Relaxed surfaces of TiBe12 (I4/mmm)

Miller indices refer to the conventional cell with roughly a = 7.3 Å, c = 4.2 Å. A slab's termination, or an adsorbate's site, needn't be the most stable one. Unless it was free, the lattice is the bulk crystal's, which may come from another functional.

A (111) slab (84 Be and 7 Ti atoms), relaxed in r2SCAN with the first 36 atoms held:
91
Lattice="8.416 0 0 -2.0478 8.1631 0 0 0 25.5532" pbc="T T F"
Be 2.16 0.62 11.071
Be 6.292 5.917 11.071
Be 1.136 4.254 11.292
Be 2.519 6.026 11.292
Be -0.968 4.038 11.398
Be 3.24 4.038 11.398
Be -1.992 8.119 11.398
Be 2.216 8.119 11.398
Be 3.962 2.05 11.505
Be 5.344 3.822 11.505
Be 0.188 2.159 11.726
Be 4.32 7.455 11.726
Ti 0.112 6.478 12.208
Be 2.084 2.634 12.69
Be 4.32 5.501 12.69
Be 5.344 0.971 12.911
Be 6.727 2.743 12.911
Be 3.24 0.755 13.018
Be 7.448 0.755 13.018
Be 2.216 4.836 13.018
Be 6.424 4.836 13.018
Be 1.136 0.539 13.124
Be 6.122 6.93 13.124
Be 0.112 4.172 13.345
Be 2.349 7.039 13.345
Ti 4.32 3.195 13.827
Be 0.112 2.218 14.309
Be 4.244 7.514 14.309
Be -0.912 5.851 14.53
Be 0.471 7.623 14.53
Be 2.216 1.554 14.637
Be 6.424 1.554 14.637
Be 1.192 5.635 14.637
Be 5.4 5.635 14.637
Be 1.914 3.647 14.744
Be 3.296 5.419 14.744
Ti -1.993 8.121 7.5
Be 1.072 2.477 8.048
Be 3.213 2.578 8.049
Be -0.443 4.343 7.99
Be 4.649 4.42 8.049
Be 4.227 6.52 8.048
Be 2.048 7.536 7.99
Be 0.067 6.513 8.094
Be 5.377 2.37 8.242
Be 6.111 0.433 8.281
Be 7.435 2.131 8.281
Be 2.214 0.594 8.578
Be 6.33 5.871 8.578
Ti 2.168 4.874 8.877
Be 4.116 1.051 9.49
Be 6.35 3.915 9.49
Be 0.384 1.146 9.67
Be 5.35 7.511 9.67
Be 0.045 3.233 9.768
Be 4.28 3.226 9.764
Be -0.968 7.321 9.78
Be 3.243 7.333 9.768
Be -0.238 5.341 9.894
Be 1.13 7.095 9.894
Be 2.162 2.576 10.067
Be 4.396 5.439 10.067
Ti 6.397 1.575 10.599
Be 4.332 0.884 14.986
Be 6.565 3.746 14.986
Ti -1.969 8.102 15.423
Be 0.029 4.238 15.978
Be 2.264 7.104 15.978
Be 3.304 2.563 16.138
Be 4.686 4.335 16.138
Be 5.375 2.372 16.212
Be 1.181 2.325 16.262
Be 0.131 6.463 16.263
Be 4.4 6.452 16.262
Be 6.109 0.373 16.403
Be 7.493 2.147 16.403
Be 2.362 0.451 16.521
Be 6.506 5.762 16.521
Ti 2.265 4.798 17.196
Be 4.284 0.894 17.411
Be 6.544 3.791 17.411
Be 0.387 1.07 17.715
Be 5.424 7.527 17.715
Be -0.953 7.309 17.798
Be 0.314 3.231 17.929
Be 4.286 3.222 17.891
Be 3.311 7.072 17.929
Be 2.383 2.119 18.03
Be -0.218 5.276 17.984
Be 4.893 5.336 18.03
Be 1.197 7.091 17.984

A (101) slab (36 Be and 3 Ti atoms), relaxed in r2SCAN with the first 15 atoms held:
39
Lattice="5.5773 0 0 0.7725 5.5235 0 0 0 25.2872" pbc="T T F"
Be 4.534 3.944 10.715
Be 1.687 1.468 10.961
Be 3.762 0.527 11.499
Be 5.191 2.09 11.499
Be 1.043 3.652 11.499
Be 2.789 4.851 11.499
Be 3.117 2.712 12.036
Be 0.271 0.235 12.283
Be 2.345 0.596 13.304
Be 4.418 1.418 13.304
Be 0.915 2.24 13.304
Be 2.016 4.179 13.304
Ti 4.805 4.179 13.304
Be 2.989 2.6 14.326
Be 0.142 0.124 14.572
Be 3.166 2.754 7.593
Be 3.695 0.596 7.924
Be 5.271 1.919 7.918
Be 1.102 3.577 7.924
Be 2.631 4.954 7.918
Be 4.591 3.993 8.508
Be 1.772 1.541 8.586
Ti 0.01 0.009 9.684
Be 2.783 0.002 9.684
Be 3.86 1.934 9.692
Be 0.387 2.756 9.684
Be 2.45 3.555 9.692
Be 3.648 0.754 15.147
Be 5.056 2.36 15.116
Be 1.252 3.508 15.147
Be 3.037 4.68 15.116
Be 1.573 1.368 15.567
Be 5.076 4.416 15.933
Be 5.032 0.95 16.776
Be 1.638 4.851 16.776
Ti 3.19 2.775 16.867
Be 2.906 0.06 17.02
Be 0.462 2.869 17.02
Be 1.343 1.168 17.771

A (100) slab (36 Be and 3 Ti atoms), relaxed in r2SCAN with the first 13 atoms held:
39
Lattice="4.1515 0 0 0 7.3208 0 0 0 24.5917" pbc="T T F"
Be 2.076 1.09 11.01
Be 0 2.071 11.01
Ti 2.076 3.66 11.01
Be 0 5.25 11.01
Be 2.076 6.231 11.01
Be 0 0 12.1
Be 0 3.66 12.6
Be 1.038 1.83 12.841
Be 3.114 1.83 12.841
Be 1.038 5.491 12.841
Be 3.114 5.491 12.841
Be 2.076 0 13.082
Be 2.076 3.66 13.581
Be 2.076 1.461 7.296
Be 2.076 5.86 7.296
Be 0 2.519 7.404
Be 0 4.802 7.404
Ti 0 0 7.517
Be 2.076 3.66 8.186
Be 2.076 0 8.991
Be 1.045 1.816 9.172
Be 3.106 1.816 9.172
Be 1.045 5.505 9.172
Be 3.106 5.505 9.172
Be 0 3.66 9.35
Be 0 0 9.984
Ti 0 0 14.607
Be 2.076 1.585 14.694
Be 0 2.568 14.671
Be 0 4.753 14.671
Be 2.076 5.736 14.694
Be 2.076 3.66 15.869
Be 2.076 0 16.255
Be 1.006 1.797 16.497
Be 3.145 1.797 16.497
Be 1.006 5.524 16.497
Be 3.145 5.524 16.497
Be 0 3.66 16.703
Be 0 0 17.118

A (321) slab (72 Be and 6 Ti atoms), relaxed in r2SCAN with the first 28 atoms held:
78
Lattice="5.5773 0 0 1.7146 10.9359 0 0 0 25.6438" pbc="T T F"
Be 2.016 1.697 10.998
Be 2.873 7.165 10.998
Be 5.605 9.479 11.367
Be 2.217 5.255 11.634
Be 3.762 0.797 11.79
Be 6.377 7.053 11.812
Be 1.244 3.394 11.91
Ti 4.032 3.394 11.91
Be 2.101 8.862 11.91
Be 4.303 5.992 12.03
Be 3.402 10.671 12.008
Be 0.271 1.534 12.186
Be 4.174 8.245 12.453
Be 6.048 5.091 12.822
Be 6.906 10.559 12.822
Be 2.345 1.938 13.191
Be 6.249 8.649 13.458
Be 2.217 4.191 13.614
Be 4.832 10.447 13.636
Be 4.418 1.32 13.734
Ti 2.487 6.788 13.734
Be 5.276 6.788 13.734
Be 5.719 3.13 13.831
Be 2.758 9.386 13.854
Be 4.303 4.928 14.01
Be 0.915 0.703 14.277
Be 3.646 3.018 14.646
Be 4.503 8.485 14.646
Be 0.29 0.364 7.55
Be 2.987 2.825 7.98
Be 1.539 9.334 8.017
Be 3.729 0.498 8.158
Be 5.135 2.105 8.237
Be 2.919 4.951 8.215
Be 6.082 7.493 8.177
Ti 3.318 7.521 8.341
Be 3.464 10.112 8.41
Be 0.963 3.883 8.458
Be 5.059 5.683 8.511
Be 1.632 1.464 8.834
Be 5.285 9.277 9.078
Be 4.453 3.786 9.219
Be 1.553 6.079 9.509
Be 3.758 1.877 9.842
Be 1.45 8.32 9.923
Be 2.376 3.677 10.026
Be 2.791 0.004 10.07
Be 3.65 5.49 10.084
Ti 7.263 10.911 10.108
Be 5.84 2.568 10.207
Be 4.963 7.294 10.171
Be 3.546 9.073 10.344
Be 5.729 4.848 10.6
Be 6.364 5.35 15.045
Be 2.999 1.108 15.279
Be 1.574 2.851 15.485
Be 6.229 7.611 15.471
Be 3.778 10.187 15.548
Ti 6.559 10.206 15.549
Be 2.851 4.688 15.599
Be 5.118 1.84 15.685
Be 4.123 6.534 15.655
Be 2.735 8.329 15.772
Be 4.964 4.043 16.07
Be 2.054 6.412 16.483
Be 1.273 0.88 16.572
Be 4.846 8.711 16.769
Be 1.392 4.492 17.151
Ti 3.297 2.619 17.305
Be 5.534 6.289 17.307
Be 1.321 8.303 17.345
Be 4.8 10.919 17.279
Be 2.897 9.726 17.391
Be 0.482 2.609 17.463
Be 3.542 5.259 17.497
Be 5.053 0.722 17.668
Be 3.479 7.437 17.677
Be 5.14 4.248 18.25

A (310) slab (60 Be and 5 Ti atoms), relaxed in r2SCAN with the first 26 atoms held:
65
Lattice="4.1515 0 0 2.0757 11.5752 0 0 0 26.2809" pbc="T T F"
Be 4.151 0.813 11.049
Ti 2.076 4.63 11.173
Be 3.114 10.418 11.173
Be 5.189 10.418 11.173
Be 4.151 8.447 11.297
Be 4.151 6.138 11.675
Be 2.076 0.503 11.98
Be 2.076 7.069 11.986
Be 1.038 2.315 12.33
Be 3.114 2.315 12.33
Be 4.151 4.128 12.68
Be 2.076 9.136 12.675
Be 4.151 10.068 12.985
Be 4.151 7.758 13.364
Ti 0 0 13.488
Be 1.038 5.788 13.488
Be 3.114 5.788 13.488
Be 2.076 3.817 13.612
Be 2.076 1.508 13.99
Be 4.151 2.439 14.301
Be 2.076 7.448 14.295
Be 3.114 9.26 14.645
Be 5.189 9.26 14.645
Be 4.151 4.506 14.99
Be 4.151 11.073 14.995
Be 2.076 5.437 15.3
Be 2.076 9.629 7.538
Be 3.152 11.479 7.727
Be 5.151 11.479 7.727
Be 2.076 1.766 8.084
Be 4.151 6.74 8.135
Be 2.076 7.687 8.299
Be 2.076 5.511 8.736
Be 4.151 1.548 8.842
Be 1.074 3.529 8.842
Be 3.078 3.529 8.842
Ti 4.151 9.234 8.904
Be 2.076 10.801 9.367
Be 2.076 0.115 9.679
Be 4.151 5.112 9.688
Be 3.106 6.932 10.02
Be 5.197 6.932 10.02
Be 2.076 2.21 10.342
Be 2.076 8.756 10.35
Be 4.151 3.154 10.637
Be 2.076 3.14 15.653
Be 1.04 1.171 15.826
Be 3.112 1.171 15.826
Ti 4.151 6.943 15.795
Be 2.076 10.765 15.972
Be 2.076 8.415 16.32
Be 4.151 2.81 16.642
Be 4.151 9.391 16.647
Be 1.035 4.628 16.944
Be 3.117 4.628 16.944
Be 2.076 6.429 17.293
Be 4.151 11.458 17.381
Be 4.151 0.786 17.701
Ti 2.076 2.378 18.009
Be 2.076 10.004 17.992
Be 3.12 8.064 18.124
Be 5.183 8.064 18.124
Be 4.151 6.071 18.25
Be 4.151 3.831 18.658
Be 2.076 4.814 18.828

A (211) slab (60 Be and 5 Ti atoms), relaxed in r2SCAN with the first 23 atoms held:
65
Lattice="5.5773 0 0 -2.3176 7.7591 0 0 0 26.9956" pbc="T T F"
Be -0.502 5.886 11.595
Ti 0 0 11.764
Be 2.789 0 11.764
Be -1.159 3.88 11.764
Be 3.762 1.873 11.933
Be 0.271 2.496 12.491
Be 2.345 3.579 12.529
Be 1.572 6.042 12.667
Be 2.016 1.435 13.05
Be 3.646 5.315 13.05
Be 0.142 4.587 13.432
Be 3.762 0.374 13.608
Be -0.63 7.05 13.57
Be 0.271 0.997 14.166
Be 1.244 2.87 14.335
Ti 4.032 2.87 14.335
Be 2.873 6.75 14.335
Be 2.217 4.744 14.504
Be -1.275 5.367 15.062
Be 0.8 6.449 15.1
Be 2.345 1.153 15.238
Be 4.418 0.426 15.62
Be 0.471 4.305 15.62
Be 0.887 4.628 7.483
Be 2.748 5.856 7.52
Be 4.572 0.309 7.789
Be 2.881 3.614 7.84
Be -1.18 7.155 7.915
Be 2.514 1.374 8.412
Be 4.539 2.427 8.424
Be 0.853 6.642 8.374
Be 1.048 3.01 8.944
Be 0.41 1.013 9.196
Ti -0.82 4.883 9.242
Be 1.963 4.898 9.221
Be 2.978 6.761 9.423
Be -0.496 7.395 9.9
Be 3.913 0.72 9.964
Be 3.096 3.18 10.049
Be -0.377 2.466 10.452
Be 1.236 6.333 10.512
Be 1.696 1.715 10.824
Be 0.904 4.198 11.033
Be 2.977 5.249 11.054
Be -1.395 7.455 16.016
Be 0.141 2.148 16.139
Be 2.217 3.267 16.184
Be 4.308 3.864 16.738
Be 3.62 1.856 16.913
Be -0.286 5.748 16.922
Ti 2.506 5.748 16.892
Be 0.673 7.614 17.088
Be 5.068 0.457 17.642
Be 1.569 1.523 17.64
Be 0.796 4.057 17.792
Be 2.908 3.273 18.252
Be -1.066 7.15 18.298
Be -0.584 2.522 18.43
Be -1.242 4.91 18.658
Be 0.738 6.185 18.735
Be 2.158 4.796 19.31
Be 2.671 6.813 19.275
Ti 3.203 0.935 19.374
Be 0.393 0.929 19.511
Be 1.271 2.774 19.474

A (110) slab (48 Be and 4 Ti atoms), relaxed in r2SCAN:
52
Lattice="4.1515 0 0 0 10.3532 0 0 0 25.0532" pbc="T T F"
Be 1.09 0 7.483
Be 3.061 0 7.483
Be 2.076 1.869 8.138
Be 2.076 8.484 8.138
Be 0 3.223 8.158
Be 0 7.13 8.158
Be 2.076 4.064 8.731
Be 2.076 6.289 8.731
Be 0 1.084 8.842
Be 0 9.269 8.842
Be 1.046 2.578 9.927
Be 3.106 2.578 9.927
Ti 0 5.177 9.926
Be 1.046 7.775 9.927
Be 3.106 7.775 9.927
Ti 2.076 0 10.023
Be 2.076 4.049 11.03
Be 2.076 6.304 11.03
Be 0 1.116 11.086
Be 0 9.237 11.086
Be 0 3.349 11.732
Be 0 7.004 11.732
Be 2.076 1.82 11.771
Be 2.076 8.533 11.771
Be 1.042 5.177 12.493
Be 3.11 5.177 12.493
Be 1.042 0 12.56
Be 3.11 0 12.56
Be 0 1.828 13.321
Be 2.076 3.356 13.282
Be 2.076 6.997 13.282
Be 0 8.526 13.321
Be 2.076 1.128 14.023
Be 0 4.061 13.967
Be 0 6.293 13.967
Be 2.076 9.226 14.023
Ti 2.076 5.177 15.03
Ti 0 0 15.128
Be 1.046 2.599 15.126
Be 3.106 2.599 15.126
Be 1.046 7.755 15.126
Be 3.106 7.755 15.126
Be 0 4.093 16.211
Be 0 6.261 16.211
Be 2.076 1.113 16.322
Be 2.076 9.24 16.322
Be 0 1.954 16.896
Be 2.076 3.307 16.915
Be 2.076 7.046 16.915
Be 0 8.4 16.896
Be 1.09 5.177 17.57
Be 3.061 5.177 17.57

A (301) slab (60 Be and 5 Ti atoms), relaxed in r2SCAN with the first 25 atoms held:
65
Lattice="7.3208 0 0 3.6604 7.2233 0 0 0 24.4851" pbc="T T F"
Be 7.321 1.303 10.393
Be 1.83 0.033 10.506
Be 5.491 0.033 10.506
Ti 3.66 3.644 10.506
Be 6.231 3.644 10.506
Be 8.41 3.644 10.506
Be 7.321 5.986 10.618
Be 3.66 1.05 10.824
Be 1.83 1.822 11.557
Be 5.491 1.822 11.557
Be 5.25 5.434 11.557
Be 9.392 5.434 11.557
Be 7.321 2.595 12.291
Be 7.321 4.882 12.497
Ti 0 0 12.609
Be 2.571 0 12.609
Be 4.75 0 12.609
Be 1.83 3.612 12.609
Be 5.491 3.612 12.609
Be 3.66 2.342 12.722
Be 3.66 4.629 12.928
Be 1.589 1.789 13.661
Be 5.732 1.789 13.661
Be 5.491 5.401 13.661
Be 9.151 5.401 13.661
Be 2.079 1.576 7.362
Be 5.242 1.576 7.362
Be 5.917 5.766 7.403
Be 8.725 5.766 7.403
Be 3.66 2.658 8.154
Be 3.66 5.078 8.244
Be 1.871 3.68 8.32
Be 5.45 3.68 8.32
Be 7.321 2.363 8.355
Be 1.074 0.093 8.46
Be 6.247 0.093 8.46
Ti 3.66 0.103 8.563
Be 7.321 4.68 8.637
Be 2.047 1.878 9.437
Be 5.274 1.878 9.437
Be 5.49 5.45 9.435
Be 9.151 5.45 9.435
Be 3.66 6.227 10.169
Be 7.321 6.14 14.429
Be 3.66 1.262 14.593
Be 2.567 3.588 14.727
Be 4.754 3.588 14.727
Ti 7.321 3.55 14.732
Be 5.524 7.188 14.707
Be 9.117 7.188 14.707
Be 3.66 5.924 14.85
Be 7.321 0.989 14.985
Be 1.853 1.702 15.822
Be 5.468 1.702 15.822
Be 5.724 5.366 15.833
Be 8.918 5.366 15.833
Be 3.66 2.648 16.408
Be 3.66 4.756 16.641
Be 4.68 7.047 16.638
Be 9.961 7.047 16.638
Ti 3.66 0.04 16.689
Be 1.786 3.5 16.802
Be 5.535 3.5 16.802
Be 7.321 2.01 16.887
Be 7.321 4.593 16.953

A (101) slab (72 Be and 6 Ti atoms), relaxed in r2SCAN with the first 30 atoms held:
78
Lattice="5.5773 0 0 -1.5451 11.047 0 0 0 25.5337" pbc="T T F"
Be 3.762 1.579 10.961
Be 2.989 7.103 10.961
Be 0.915 4.056 11.208
Be 0.142 9.579 11.208
Be 2.016 0.672 11.745
Be 0.271 1.871 11.745
Be 4.418 3.434 11.745
Be 2.989 4.996 11.745
Be 1.244 6.196 11.745
Be -0.502 7.395 11.745
Be 3.646 8.957 11.745
Be 2.217 10.52 11.745
Be 2.345 2.812 12.283
Be 1.572 8.335 12.283
Be -0.502 5.288 12.529
Be -1.275 10.812 12.529
Be 1.244 1.344 13.551
Ti 4.032 1.344 13.551
Be 0.142 3.284 13.551
Be 3.646 4.106 13.551
Be 1.572 4.928 13.551
Be 0.471 6.868 13.551
Ti 3.26 6.868 13.551
Be -0.63 8.807 13.551
Be 2.873 9.629 13.551
Be 0.8 10.451 13.551
Be 2.217 2.923 14.572
Be 1.444 8.447 14.572
Be -0.63 5.4 14.819
Be -1.403 10.923 14.819
Be 4.775 5.553 7.562
Be 2.326 2.723 7.824
Be 1.696 8.335 7.842
Be 4.402 3.533 8.144
Be 1.155 6.191 8.135
Be 1.841 0.552 8.172
Be 0.291 1.916 8.165
Be 2.868 4.844 8.15
Be -0.35 7.533 8.158
Be 3.753 9.141 8.151
Be 2.172 10.468 8.177
Be 3.157 6.984 8.643
Be 0.902 4.045 8.687
Be 3.778 1.538 8.778
Be 0.258 9.5 8.854
Be 2.785 0 9.937
Be 5.183 2.775 9.922
Be 2.012 5.524 9.914
Be -1.155 8.281 9.924
Ti -1.536 11.039 9.943
Be 1.655 1.939 9.964
Be 3.069 3.573 9.975
Ti -0.761 5.518 9.951
Be 0.916 7.517 9.981
Be 2.337 9.141 9.968
Be 3.522 8.702 15.348
Be 2.26 0.844 15.372
Be 0.475 2.029 15.359
Be 4.284 3.155 15.368
Be 2.88 4.758 15.393
Be 1.492 6.35 15.351
Be -0.273 7.555 15.408
Be 2.07 10.284 15.361
Be 0.799 4.158 15.813
Be -0.014 9.708 15.961
Be 4.327 1.083 16.197
Be 3.549 6.614 16.181
Be 0.857 0.685 16.968
Be 4.268 4.556 17.021
Be 0.095 6.195 17.02
Ti 1.719 8.231 17.045
Be 3.428 10.102 16.992
Ti 2.411 2.742 17.094
Be -1.128 8.21 17.225
Be 1.35 10.948 17.233
Be -0.267 2.63 17.265
Be 2.144 5.466 17.262
Be 0.581 4.354 18.015

A (510) slab (96 Be and 8 Ti atoms), relaxed in r2SCAN with the first 40 atoms held:
104
Lattice="4.1515 0 0 2.0757 18.6645 0 0 0 26.8127" pbc="T T F"
Be 4.151 16.878 11.23
Be 1.038 8.614 11.444
Be 3.114 8.614 11.444
Be 2.076 0.351 11.657
Be 4.151 1.313 11.85
Be 4.151 6.674 11.811
Be 4.151 10.362 12.039
Ti 2.076 2.871 12.161
Be 3.114 12.204 12.161
Be 5.189 12.204 12.161
Be 2.076 14.046 12.284
Be 4.151 4.43 12.473
Be 2.076 17.733 12.512
Be 2.076 5.392 12.666
Be 3.114 15.793 12.879
Be 5.189 15.793 12.879
Be 2.076 7.529 13.093
Be 4.151 13.853 13.247
Be 4.151 8.492 13.285
Be 4.151 17.54 13.474
Be 1.038 0.718 13.597
Be 3.114 0.718 13.597
Ti 2.076 10.05 13.597
Be 4.151 2.56 13.72
Be 4.151 6.247 13.948
Be 4.151 11.609 13.909
Be 2.076 12.571 14.101
Be 1.038 4.307 14.315
Be 3.114 4.307 14.315
Be 2.076 14.708 14.529
Be 2.076 2.367 14.682
Be 4.151 15.67 14.721
Be 2.076 6.055 14.91
Be 1.038 7.897 15.033
Be 3.114 7.897 15.033
Ti 2.076 17.229 15.033
Be 4.151 9.738 15.156
Be 2.076 0.123 15.345
Be 4.151 13.426 15.383
Be 4.151 1.085 15.537
Be 2.076 16.086 7.479
Be 4.151 17.117 7.529
Ti 2.076 18.603 7.993
Be 2.076 1.427 8.073
Be 4.152 14.92 8.2
Be 4.151 2.429 8.382
Be 3.12 12.959 8.561
Be 5.184 12.959 8.56
Be 4.152 4.69 8.826
Be 2.076 5.716 8.921
Be 2.078 11.049 8.934
Be 2.076 14.678 9.196
Be 3.118 16.498 9.326
Be 5.185 16.498 9.326
Be 2.076 3.405 9.384
Ti 4.152 7.143 9.41
Be 4.151 18.316 9.436
Be 2.076 8.749 9.525
Be 4.153 9.7 9.737
Be 1.043 1.404 9.982
Be 3.108 1.404 9.983
Be 4.152 11.833 10.196
Be 2.076 12.835 10.397
Be 2.075 18.13 10.419
Be 4.152 3.188 10.519
Be 1.043 5.043 10.704
Be 3.109 5.043 10.704
Ti 4.151 14.351 10.741
Be 2.076 6.889 10.838
Be 2.075 10.547 11.03
Be 2.075 15.899 11.058
Be 3.114 11.496 15.751
Be 5.19 11.496 15.75
Be 4.153 3.224 15.968
Be 2.076 4.193 16.184
Be 2.076 9.545 16.155
Ti 4.152 5.753 16.417
Be 2.076 13.242 16.358
Be 3.107 15.088 16.458
Be 5.196 15.088 16.458
Be 4.151 16.938 16.548
Be 2.075 7.279 16.799
Be 2.074 1.912 16.947
Be 4.151 8.266 16.988
Be 3.078 18.607 17.184
Be 5.224 18.607 17.184
Be 4.152 10.424 17.387
Be 2.076 11.34 17.59
Be 2.075 16.657 17.551
Be 4.151 1.75 17.738
Be 1.005 3.627 17.908
Be 3.146 3.627 17.908
Ti 4.151 12.946 17.851
Be 2.075 5.438 18.038
Be 2.076 14.557 18.258
Be 4.152 15.51 18.301
Be 2.075 9.104 18.399
Be 1.007 7.165 18.618
Be 3.143 7.166 18.619
Be 4.151 5.28 18.874
Be 4.152 8.987 19.178
Be 3.151 10.871 19.303
Be 5.152 10.871 19.302
Be 2.075 12.729 19.256

A (321) slab (72 Be and 6 Ti atoms), relaxed in r2SCAN with the first 29 atoms held:
78
Lattice="5.5773 0 0 1.7146 10.9359 0 0 0 25.2747" pbc="T T F"
Be 1.687 1.456 10.629
Be 4.418 3.771 10.998
Be 5.276 9.239 10.998
Be 1.572 6.085 11.367
Be 3.762 1.861 11.634
Be 2.345 3.659 11.812
Be 1.444 8.338 11.79
Ti 0 0 11.91
Be 2.789 0 11.91
Be 3.646 5.468 11.91
Be 5.848 2.597 12.03
Be 4.947 7.277 12.008
Be 3.53 9.075 12.186
Be 5.719 4.851 12.453
Be 2.016 1.697 12.822
Be 2.873 7.165 12.822
Be 5.605 9.479 13.191
Be 2.217 5.255 13.458
Be 3.762 0.797 13.614
Be 6.377 7.053 13.636
Be 1.244 3.394 13.734
Ti 4.032 3.394 13.734
Be 2.101 8.862 13.734
Be 3.402 10.671 13.831
Be 4.303 5.992 13.854
Be 0.271 1.534 14.01
Be 4.174 8.245 14.277
Be 6.048 5.091 14.646
Be 6.906 10.559 14.646
Be 2.92 2.523 7.405
Be 3.562 7.915 7.528
Be 3.059 5.941 7.99
Be 6.259 10.342 7.976
Be 1.405 8.029 8.146
Be 4.516 1.538 8.17
Be 1.993 4.141 8.219
Be 2.809 9.638 8.238
Ti 4.808 4.098 8.349
Be 2.518 0.539 8.374
Be 5.007 6.719 8.395
Be 1.089 2.283 8.507
Be 4.892 8.99 8.826
Be 1.24 5.883 9.085
Be 0.409 0.391 9.217
Be 3.104 2.719 9.587
Be 2.967 4.942 9.945
Be 7.029 9.407 9.851
Be 3.913 0.279 10.011
Be 5.212 2.095 10.064
Ti 3.23 7.514 10.114
Be 6.047 7.541 10.066
Be 0.915 3.916 10.188
Be 3.532 10.126 10.184
Be 5.073 5.681 10.343
Be 2.327 1.953 15.076
Be 6.245 8.65 15.281
Be 2.209 4.237 15.444
Ti 2.526 6.813 15.543
Be 5.325 6.786 15.544
Be 4.822 10.41 15.49
Be 4.414 1.296 15.579
Be 5.664 3.13 15.635
Be 2.774 9.394 15.71
Be 4.294 4.928 15.793
Be 0.935 0.682 16.162
Be 3.595 3.016 16.478
Be 4.521 8.421 16.573
Be 6.398 5.32 16.771
Be 3.001 1.088 17.154
Be 1.514 3.002 17.216
Be 2.858 4.891 17.343
Be 6.34 7.53 17.27
Ti 6.495 10.127 17.3
Be 4.423 6.339 17.374
Be 5.147 1.85 17.453
Be 3.708 10.19 17.492
Be 2.719 8.261 17.649
Be 5.054 4.014 17.668

A (210) slab (84 Be and 7 Ti atoms), relaxed in r2SCAN with the first 33 atoms held:
91
Lattice="4.1515 0 0 0 16.3699 0 0 0 27.0931" pbc="T T F"
Be 2.076 13.758 11.286
Be 0 10.748 11.558
Ti 0 6.548 11.774
Be 0 2.348 11.989
Be 2.076 15.707 12.261
Be 2.076 10.309 12.436
Be 2.076 7.969 12.484
Be 1.038 4.092 12.592
Be 3.114 4.092 12.592
Be 1.038 12.277 12.592
Be 3.114 12.277 12.592
Be 0 0.216 12.7
Be 0 14.246 12.748
Be 0 8.847 12.923
Be 2.076 5.837 13.195
Ti 2.076 1.637 13.411
Be 2.076 13.807 13.626
Be 0 10.796 13.898
Be 0 3.058 14.121
Be 0 5.398 14.073
Be 1.038 7.366 14.229
Be 3.114 7.366 14.229
Be 1.038 15.551 14.229
Be 3.114 15.551 14.229
Be 2.076 11.674 14.337
Be 2.076 9.335 14.385
Be 2.076 3.936 14.56
Be 0 0.926 14.832
Ti 0 13.096 15.048
Be 0 8.896 15.263
Be 2.076 5.885 15.535
Be 2.076 0.487 15.71
Be 2.076 14.517 15.758
Be 0 13.992 7.476
Be 2.076 12.776 7.84
Be 2.076 15.01 7.784
Ti 0 16.286 8.621
Be 0 12.125 8.654
Be 2.076 1.437 9.121
Be 2.076 9.088 9.066
Be 2.076 3.827 9.17
Be 1.033 5.764 9.316
Be 3.118 5.764 9.316
Be 0 10.04 9.353
Be 1.032 13.92 9.354
Be 3.119 13.92 9.354
Be 0 7.767 9.472
Be 0 2.302 9.583
Be 2.076 15.673 9.919
Ti 2.076 11.477 10.15
Be 2.076 7.267 10.377
Be 0 4.246 10.592
Be 0 12.865 10.849
Be 0 15.212 10.842
Be 1.035 0.816 10.939
Be 3.116 0.816 10.939
Be 1.031 9.01 10.949
Be 3.121 9.01 10.949
Be 2.076 2.789 11.062
Be 2.076 5.164 11.057
Be 1.038 2.473 15.868
Be 3.113 2.473 15.868
Be 1.039 10.646 15.882
Be 3.113 10.646 15.882
Be 0 4.453 16.025
Be 0 6.776 15.956
Be 0 15.389 16.206
Be 2.076 12.393 16.488
Ti 2.076 8.185 16.615
Be 2.076 4.005 16.917
Be 0 1.001 17.162
Be 0 9.642 17.421
Be 0 11.903 17.375
Be 1.046 5.772 17.493
Be 3.106 5.772 17.493
Be 1.005 13.889 17.498
Be 3.146 13.889 17.498
Be 2.076 1.835 17.595
Be 2.076 10.539 17.836
Be 2.076 15.833 17.8
Be 0 7.526 18.053
Ti 0 3.319 18.281
Be 0 15.518 18.504
Be 2.076 6.999 18.957
Be 1.087 8.959 19.035
Be 3.065 8.959 19.035
Be 1 0.939 19.125
Be 3.152 0.939 19.125
Be 2.076 4.783 19.09
Be 0 5.701 19.382
Be 2.076 2.749 19.568
